Relaxed structures: P-31m Li2ZrF6(10-10) on I-42d CuInS2(101)

3 cells of Li2ZrF6(10-10) on 2 of CuInS2(101), with [1-21-3] along [11-1]; the film is strained by +2.5% and −2.0% in the plane and +0.2% along its normal. The learned potential PET-MAD placed the film on the substrate, for up to three pairs of terminations. DFT then relaxed up to 6 Å on each side of the interface, with the rest of the substrate held and the rest of the film rigid, and the same atoms of each slab alone.

The interface (20 Cu, 90 F, 20 In, 30 Li, 40 S and 15 Zr atoms), relaxed in r2SCAN+rVV10:
215
Lattice="-2.7485 6.1944 0 -8.2456 -6.1944 0 0 0 60.48" pbc="T T F"
S -6.893 -0.528 7.383
S -1.396 -0.528 7.383
S -9.383 -2.906 8.584
S -3.886 -2.906 8.584
In -7.856 1.217 8.668
In -2.358 1.217 8.668
In -5.48 -1.175 9.249
In -2.731 5.019 9.249
S -9.729 0.827 10.166
S -4.232 0.827 10.166
Cu -8.348 -3.522 10.524
Cu -5.6 2.673 10.524
S -7.009 -1.733 11.168
S -4.26 4.461 11.168
Cu -8.227 0.115 11.77
Cu -2.73 0.115 11.77
S -6.885 1.922 12.28
S -1.388 1.922 12.28
In -5.497 -2.343 13.028
In -2.748 3.852 13.028
S -9.46 -0.489 13.643
S -3.963 -0.489 13.643
In -8.246 -4.83 14.259
In -5.497 1.364 14.259
S -6.871 -2.906 15.018
S -4.123 3.289 15.018
Cu -8.246 -1.123 15.491
Cu -2.748 -1.123 15.491
S -7.031 0.73 16.106
S -1.534 0.73 16.106
Cu -5.497 -3.61 16.722
Cu -2.748 2.584 16.722
S -9.62 -1.828 17.195
S -4.123 -1.828 17.195
In -8.246 -6.098 17.954
In -5.497 0.097 17.954
S -6.712 -4.244 18.57
S -3.963 1.95 18.57
In -8.246 -2.391 19.185
In -5.497 3.803 19.185
S -6.871 -0.467 19.944
S -1.374 -0.467 19.944
Cu -8.246 1.316 20.417
Cu -2.748 1.316 20.417
S -4.282 -3.025 21.033
S -1.534 3.17 21.033
Cu -5.497 -1.171 21.649
Cu -2.748 5.023 21.649
S -9.62 0.611 22.121
S -4.123 0.611 22.121
In -8.246 -3.659 22.88
In -5.497 2.536 22.88
S -6.712 -1.805 23.496
S -3.963 4.389 23.496
In -8.246 0.048 24.112
In -2.748 0.048 24.112
S -6.871 1.973 24.871
S -1.374 1.973 24.871
Cu -5.497 -2.439 25.343
Cu -2.748 3.755 25.343
S -9.78 -0.586 25.959
S -4.282 -0.586 25.959
Cu -5.451 1.293 26.535
Cu -8.25 -4.931 26.576
S -6.894 -3.131 27.016
S -4.099 3.061 27.066
In -8.27 -1.238 27.825
In -2.751 -1.231 27.808
S -6.764 0.683 28.316
S -1.27 0.666 28.404
In -5.531 -3.663 29.024
In -2.846 2.474 29.158
S -9.673 -1.757 29.842
S -4.292 -1.599 29.757
Cu -7.916 -5.884 29.868
Cu -5.272 0.492 29.918
Cu -8.182 -3.012 30.746
Cu -5.628 3.341 30.767
S -6.651 -4.487 30.996
S -4.119 1.889 31.153
F -4.07 -2.654 33.121
F -6.058 0.739 33.229
F -4.11 4.945 33.18
F -7.928 -3.288 33.302
F -8.686 -0.579 33.261
F -2.093 1.542 33.283
Li -3.169 3.19 33.324
Li -6.852 -5.068 33.391
Li -5.06 -0.928 33.351
F -6.274 -1.541 34.646
F -3.783 -0.308 34.567
Zr -1.79 0.099 34.611
F -8.399 1.795 34.645
Zr -6.416 2.179 34.577
F -4.438 2.595 34.586
F -8.058 -5.675 34.687
Zr -8.277 -1.908 34.694
F -2.011 3.858 34.685
F -3.941 -2.602 36.008
F -6.119 0.799 36.03
Li -6.875 -5.004 36.121
F -7.968 -3.334 36.108
Li -5.03 -0.907 36.079
F -8.534 -0.493 36.117
F -2.123 1.491 36.062
Li -3.213 3.192 36.088
F -4.293 4.894 36.062
F -8.073 -5.683 37.51
Li -9.177 -4.016 37.489
Li -2.748 -1.94 37.476
F -6.229 -1.555 37.497
F -3.847 -0.25 37.496
Li -7.314 0.148 37.498
F -8.405 1.826 37.501
F -4.413 2.562 37.494
F -2.015 3.874 37.504
F -7.939 -3.343 38.92
Zr -5.955 -2.968 38.92
F -3.971 -2.592 38.92
Zr -10.536 -0.903 38.92
F -8.552 -0.527 38.92
F -6.107 0.786 38.92
Zr -4.123 1.162 38.92
F -2.139 1.537 38.92
F -4.274 4.916 38.92
F -8.085 -5.686 40.34
Li -9.163 -4 40.337
Li -2.749 -1.935 40.337
F -6.253 -1.557 40.34
F -3.832 -0.251 40.339
Li -7.33 0.13 40.337
F -8.413 1.814 40.339
F -4.42 2.573 40.34
F -2 3.879 40.339
Li -6.873 -5.033 41.76
F -7.954 -3.347 41.758
F -3.962 -2.589 41.757
Li -5.04 -0.903 41.76
F -8.543 -0.525 41.757
F -6.122 0.782 41.758
F -2.13 1.54 41.757
Li -3.208 3.226 41.76
F -4.289 4.912 41.758
F -8.094 -5.689 43.178
Zr -8.246 -1.935 43.177
F -6.261 -1.56 43.178
F -3.816 -0.246 43.177
Zr -1.832 0.13 43.177
F -8.397 1.819 43.177
Zr -6.413 2.194 43.177
F -4.429 2.57 43.178
F -1.984 3.884 43.177
Li -6.872 -5.032 44.594
F -7.955 -3.348 44.597
F -3.962 -2.589 44.597
Li -5.04 -0.903 44.594
F -8.543 -0.524 44.597
F -6.123 0.782 44.597
F -2.13 1.54 44.597
Li -3.208 3.227 44.594
F -4.29 4.911 44.597
F -8.085 -5.686 46.014
Li -9.163 -4 46.018
Li -2.75 -1.936 46.018
F -6.253 -1.557 46.014
F -3.831 -0.25 46.015
Li -7.331 0.129 46.018
F -8.412 1.815 46.015
F -4.42 2.573 46.014
F -1.999 3.879 46.015
F -7.939 -3.343 47.435
Zr -5.955 -2.968 47.435
F -3.971 -2.592 47.435
Zr -10.536 -0.903 47.435
F -8.552 -0.527 47.435
F -6.107 0.786 47.435
Zr -4.123 1.162 47.435
F -2.139 1.537 47.435
F -4.274 4.916 47.435
F -8.073 -5.689 48.86
Li -9.163 -4 48.871
Li -2.75 -1.936 48.871
F -6.24 -1.56 48.86
F -3.847 -0.249 48.859
Li -7.33 0.129 48.871
F -8.428 1.816 48.859
F -4.408 2.57 48.86
F -2.014 3.881 48.859
Li -6.875 -5.031 50.252
F -7.966 -3.33 50.311
F -3.951 -2.607 50.311
Li -5.042 -0.901 50.252
F -8.532 -0.543 50.311
F -6.134 0.8 50.311
F -2.119 1.522 50.311
Li -3.21 3.228 50.252
F -4.302 4.93 50.311
F -8.105 -5.634 51.724
F -6.273 -1.504 51.724
F -3.813 -0.302 51.721
F -8.394 1.763 51.721
F -4.44 2.625 51.724
F -1.981 3.827 51.721
Zr -8.249 -1.935 51.759
Zr -1.836 0.13 51.759
Zr -6.417 2.195 51.759
Li -6.874 -5.031 52.976
Li -5.042 -0.901 52.976
Li -3.209 3.228 52.976
F -7.788 -3.317 53.146
F -4.134 -2.618 53.144
F -8.715 -0.554 53.144
F -5.956 0.812 53.146
F -2.301 1.511 53.144
F -4.124 4.942 53.146

The strained slab of P-31m Li2ZrF6(10-10) alone (90 F, 30 Li and 15 Zr atoms), relaxed in r2SCAN+rVV10:
135
Lattice="-2.7485 6.1944 0 -8.2456 -6.1944 0 0 0 33.6" pbc="T T F"
F -7.79 -3.307 6.84
F -4.121 -2.61 6.84
F -8.702 -0.545 6.84
F -5.957 0.823 6.84
F -2.289 1.52 6.84
F -4.125 4.952 6.84
Li -6.871 -5.022 6.998
Li -5.038 -0.893 6.998
Li -3.206 3.237 6.998
Zr -8.245 -1.926 8.223
Zr -1.832 0.139 8.223
Zr -6.413 2.204 8.223
F -8.101 -5.621 8.259
F -6.268 -1.492 8.259
F -3.809 -0.295 8.259
F -8.39 1.769 8.259
F -4.436 2.638 8.259
F -1.976 3.834 8.259
Li -6.87 -5.023 9.723
F -7.961 -3.319 9.672
F -3.948 -2.598 9.672
Li -5.038 -0.894 9.723
F -8.529 -0.533 9.672
F -6.128 0.81 9.672
F -2.116 1.532 9.672
Li -3.206 3.236 9.723
F -4.296 4.94 9.672
F -8.066 -5.678 11.123
Li -9.16 -3.991 11.102
Li -2.746 -1.926 11.102
F -6.234 -1.549 11.123
F -3.841 -0.239 11.123
Li -7.327 0.139 11.102
F -8.422 1.826 11.123
F -4.402 2.581 11.123
F -2.009 3.891 11.123
F -7.936 -3.334 12.542
Zr -5.952 -2.958 12.543
F -3.968 -2.583 12.543
Zr -10.533 -0.894 12.543
F -8.549 -0.518 12.543
F -6.104 0.795 12.542
Zr -4.12 1.171 12.543
F -2.136 1.547 12.543
F -4.271 4.925 12.542
F -8.082 -5.677 13.963
Li -9.16 -3.991 13.96
Li -2.747 -1.926 13.96
F -6.25 -1.548 13.963
F -3.829 -0.241 13.962
Li -7.327 0.139 13.96
F -8.41 1.823 13.962
F -4.417 2.582 13.963
F -1.997 3.888 13.962
Li -6.87 -5.024 15.383
F -7.951 -3.338 15.381
F -3.959 -2.58 15.379
Li -5.037 -0.894 15.383
F -8.54 -0.515 15.379
F -6.119 0.791 15.381
F -2.127 1.549 15.379
Li -3.205 3.235 15.383
F -4.286 4.921 15.381
F -8.091 -5.68 16.8
Zr -8.243 -1.926 16.8
F -6.259 -1.551 16.8
F -3.813 -0.237 16.8
Zr -1.83 0.139 16.8
F -8.394 1.828 16.8
Zr -6.41 2.203 16.8
F -4.426 2.579 16.8
F -1.981 3.893 16.8
Li -6.869 -5.023 18.217
F -7.952 -3.339 18.22
F -3.959 -2.58 18.22
Li -5.037 -0.894 18.217
F -8.54 -0.515 18.22
F -6.12 0.791 18.22
F -2.127 1.549 18.22
Li -3.205 3.236 18.217
F -4.287 4.92 18.22
F -8.082 -5.677 19.637
Li -9.16 -3.991 19.641
Li -2.747 -1.927 19.641
F -6.25 -1.548 19.637
F -3.828 -0.241 19.638
Li -7.328 0.138 19.641
F -8.409 1.824 19.638
F -4.417 2.582 19.637
F -1.996 3.888 19.638
F -7.936 -3.334 21.058
Zr -5.952 -2.958 21.058
F -3.968 -2.583 21.058
Zr -10.533 -0.894 21.058
F -8.549 -0.518 21.058
F -6.104 0.795 21.058
Zr -4.12 1.171 21.058
F -2.136 1.547 21.058
F -4.271 4.925 21.058
F -8.07 -5.68 22.483
Li -9.16 -3.991 22.494
Li -2.747 -1.927 22.494
F -6.237 -1.551 22.483
F -3.844 -0.24 22.481
Li -7.328 0.138 22.494
F -8.425 1.825 22.481
F -4.405 2.579 22.483
F -2.011 3.89 22.481
Li -6.872 -5.022 23.875
F -7.964 -3.32 23.934
F -3.948 -2.598 23.934
Li -5.039 -0.892 23.875
F -8.529 -0.533 23.934
F -6.131 0.809 23.934
F -2.116 1.531 23.934
Li -3.207 3.238 23.875
F -4.299 4.939 23.934
F -8.102 -5.625 25.347
F -6.27 -1.495 25.347
F -3.81 -0.293 25.344
F -8.391 1.772 25.344
F -4.438 2.635 25.347
F -1.978 3.836 25.344
Zr -8.246 -1.926 25.381
Zr -1.833 0.139 25.381
Zr -6.414 2.204 25.381
Li -6.871 -5.022 26.599
Li -5.039 -0.892 26.599
Li -3.206 3.238 26.599
F -7.786 -3.308 26.768
F -4.131 -2.609 26.767
F -8.712 -0.545 26.767
F -5.953 0.821 26.768
F -2.299 1.52 26.767
F -4.121 4.951 26.768

The interface (20 Cu, 90 F, 20 In, 30 Li, 40 S and 15 Zr atoms), relaxed in r2SCAN+rVV10:
215
Lattice="-2.7485 6.1944 0 -8.2456 -6.1944 0 0 0 60.48" pbc="T T F"
S -6.781 -4.136 7.405
S -4.032 2.058 7.405
Cu -8.252 -5.532 8.042
Cu -5.503 0.663 8.042
Cu -7.936 -2.775 8.693
Cu -5.187 3.42 8.693
S -7.004 -0.626 8.872
S -1.507 -0.626 8.872
In -8.35 1.441 9.453
In -2.853 1.441 9.453
S -9.519 -2.957 10.237
S -4.022 -2.957 10.237
In -5.496 -1.04 10.821
In -2.747 5.154 10.821
S -9.6 0.859 11.561
S -4.103 0.859 11.561
Cu -8.233 -3.565 12.043
Cu -5.484 2.629 12.043
S -7.031 -1.709 12.655
S -4.282 4.486 12.655
Cu -8.246 0.145 13.271
Cu -2.748 0.145 13.271
S -6.871 1.927 13.744
S -1.374 1.927 13.744
In -5.497 -2.343 14.502
In -2.748 3.852 14.502
S -9.46 -0.489 15.118
S -3.963 -0.489 15.118
In -8.246 -4.83 15.734
In -5.497 1.364 15.734
S -6.871 -2.906 16.493
S -4.123 3.289 16.493
Cu -8.246 -1.123 16.966
Cu -2.748 -1.123 16.966
S -7.031 0.73 17.581
S -1.534 0.73 17.581
Cu -5.497 -3.61 18.197
Cu -2.748 2.584 18.197
S -9.62 -1.828 18.67
S -4.123 -1.828 18.67
In -8.246 -6.098 19.429
In -5.497 0.097 19.429
S -6.712 -4.244 20.044
S -3.963 1.95 20.044
In -8.246 -2.391 20.66
In -5.497 3.803 20.66
S -6.871 -0.467 21.419
S -1.374 -0.467 21.419
Cu -8.246 1.316 21.892
Cu -2.748 1.316 21.892
S -4.282 -3.025 22.508
S -1.534 3.17 22.508
Cu -5.497 -1.171 23.123
Cu -2.748 5.023 23.123
S -9.62 0.611 23.596
S -4.123 0.611 23.596
In -8.246 -3.659 24.355
In -5.497 2.536 24.355
S -6.712 -1.805 24.971
S -3.963 4.389 24.971
In -8.246 0.048 25.587
In -2.748 0.048 25.587
S -6.882 1.967 26.347
S -1.373 1.972 26.348
Cu -5.507 -2.439 26.831
Cu -2.745 3.773 26.848
S -9.752 -0.571 27.442
S -4.3 -0.569 27.414
Cu -8.297 -4.947 28.109
Cu -5.643 1.174 28.132
S -4.245 3.012 28.437
S -6.906 -3.139 28.512
In -2.757 -1.189 29.283
In -8.126 -1.088 29.283
In -2.304 2.615 29.827
S -1.135 0.518 29.99
S -6.716 0.74 30.12
In -5.392 -3.51 30.442
S -9.503 -1.878 31.116
S -4.342 -1.481 31.079
F -6.005 -3.75 32.842
F -6.919 -1.053 33.1
F -4.122 0.445 33.242
F -0.539 1.07 33.249
F -5.089 3.097 33.214
Li -3.242 -1.367 33.297
Li -7.817 0.599 33.273
Li -1.493 2.782 33.381
F -2.667 4.358 33.456
Zr -6.471 -2.435 34.461
F -9.142 0.101 34.491
F -8.447 -2.825 34.576
F -4.515 -1.998 34.559
F -6.649 1.289 34.56
Zr -4.654 1.76 34.619
F -2.12 -0.717 34.679
F -2.665 2.135 34.738
Zr -2.895 5.902 34.66
F -6.204 -3.84 35.89
F -6.777 -1.061 35.9
Li -7.868 0.677 36.016
F -8.631 -5.09 36.11
Li -3.328 -1.351 36.071
F -4.437 0.326 36.052
Li -1.464 2.816 36.107
F -4.968 3.161 36.06
F -2.526 4.532 36.129
Li -7.408 -4.447 37.463
F -8.48 -2.752 37.474
F -4.53 -2.026 37.462
F -2.126 -0.702 37.479
Li -5.6 -0.33 37.456
F -9.048 0.057 37.457
F -6.701 1.362 37.461
F -2.67 2.138 37.496
Li -3.764 3.818 37.469
F -8.65 -5.107 38.891
F -6.205 -3.794 38.891
Zr -8.802 -1.353 38.891
F -6.818 -0.978 38.891
F -4.372 0.336 38.891
Zr -2.389 0.712 38.891
Zr -6.97 2.776 38.891
F -4.985 3.152 38.891
F -2.54 4.465 38.891
Li -7.428 -4.45 40.308
F -8.511 -2.766 40.31
F -4.518 -2.007 40.311
F -2.098 -0.701 40.31
Li -5.596 -0.321 40.308
F -9.099 0.058 40.311
F -6.679 1.364 40.31
F -2.686 2.122 40.311
Li -3.764 3.809 40.308
F -8.641 -5.104 41.727
F -6.22 -3.798 41.729
Li -3.306 -1.354 41.731
F -6.809 -0.975 41.727
F -4.387 0.332 41.729
Li -7.887 0.711 41.731
Li -1.474 2.776 41.731
F -4.976 3.155 41.727
F -2.555 4.461 41.729
F -8.495 -2.761 43.148
Zr -6.511 -2.385 43.148
F -4.527 -2.01 43.149
F -2.082 -0.696 43.148
F -9.108 0.055 43.149
F -6.663 1.368 43.148
Zr -4.679 1.744 43.148
F -2.695 2.12 43.149
Zr -2.847 5.874 43.148
F -8.641 -5.104 44.568
F -6.221 -3.798 44.568
Li -3.306 -1.353 44.565
F -6.809 -0.975 44.568
F -4.388 0.331 44.568
Li -7.887 0.712 44.565
Li -1.473 2.776 44.565
F -4.976 3.155 44.568
F -2.556 4.461 44.568
Li -7.429 -4.451 45.989
F -8.51 -2.765 45.986
F -4.518 -2.007 45.985
F -2.097 -0.701 45.986
Li -5.597 -0.321 45.989
F -9.099 0.058 45.985
F -6.678 1.364 45.986
F -2.686 2.122 45.985
Li -3.764 3.808 45.989
F -8.65 -5.107 47.406
F -6.205 -3.794 47.406
Zr -8.802 -1.353 47.406
F -6.818 -0.978 47.406
F -4.372 0.336 47.406
Zr -2.389 0.712 47.406
Zr -6.97 2.776 47.406
F -4.985 3.152 47.406
F -2.54 4.465 47.406
Li -7.429 -4.451 48.842
F -8.526 -2.764 48.83
F -4.506 -2.01 48.831
F -2.112 -0.699 48.83
Li -5.596 -0.321 48.842
F -9.087 0.055 48.831
F -6.693 1.366 48.83
F -2.674 2.119 48.831
Li -3.764 3.808 48.842
Li -3.308 -1.351 50.223
Li -7.889 0.713 50.223
Li -1.476 2.778 50.223
F -8.63 -5.122 50.282
F -6.232 -3.78 50.282
F -6.798 -0.993 50.282
F -4.4 0.35 50.282
F -4.965 3.137 50.282
F -2.567 4.479 50.282
F -8.492 -2.817 51.692
Zr -6.515 -2.385 51.73
F -4.538 -1.954 51.695
F -2.079 -0.753 51.692
F -9.119 0.11 51.695
F -6.66 1.312 51.692
Zr -4.683 1.744 51.73
F -2.706 2.175 51.695
Zr -2.85 5.874 51.73
Li -3.307 -1.351 52.947
Li -7.888 0.713 52.947
Li -1.475 2.778 52.947
F -6.054 -3.768 53.117
F -6.98 -1.004 53.115
F -4.222 0.362 53.117
F -0.567 1.061 53.115
F -5.148 3.126 53.115
F -2.389 4.491 53.117
